Relaxed surfaces of HfAl (Cmcm)

Miller indices refer to the conventional cell with roughly a = 3.3 Å, b = 10.8 Å, c = 4.2 Å. A slab's termination, or an adsorbate's site, needn't be the most stable one. Unless it was free, the lattice is the bulk crystal's, which may come from another functional.

A (010) slab with Al2 beyond the crystal's formula (6 Al and 4 Hf atoms), relaxed in r2SCAN:
10
Lattice="3.2468 0 0 0 4.2672 0 0 0 27.6972" pbc="T T F"
Al 0 3.2 7.912
Hf 1.623 1.067 9.287
Al 0 3.2 10.457
Al 0 1.067 11.893
Hf 1.623 3.2 12.914
Hf 0 1.067 14.783
Al 1.623 3.2 15.804
Al 1.623 1.067 17.24
Hf 0 3.2 18.41
Al 1.623 1.067 19.785

A (010) slab (4 Al and 4 Hf atoms), relaxed in r2SCAN:
8
Lattice="3.2468 0 0 0 4.2672 0 0 0 24.292" pbc="T T F"
Al 0 1.067 7.45
Hf 1.623 3.2 8.491
Hf 0 1.067 10.377
Al 1.623 3.2 11.393
Al 1.623 1.067 12.899
Hf 0 3.2 13.915
Hf 1.623 1.067 15.801
Al 0 3.2 16.842

A (010) slab (4 Al and 4 Hf atoms), relaxed in r2SCAN:
8
Lattice="3.2468 0 0 0 4.2672 0 0 0 23.9221" pbc="T T F"
Hf 0 1.067 7.675
Al 1.623 3.2 8.46
Al 1.623 1.067 10.041
Hf 0 3.2 11.001
Hf 1.623 1.067 12.921
Al 0 3.2 13.881
Al 0 1.067 15.463
Hf 1.623 3.2 16.247
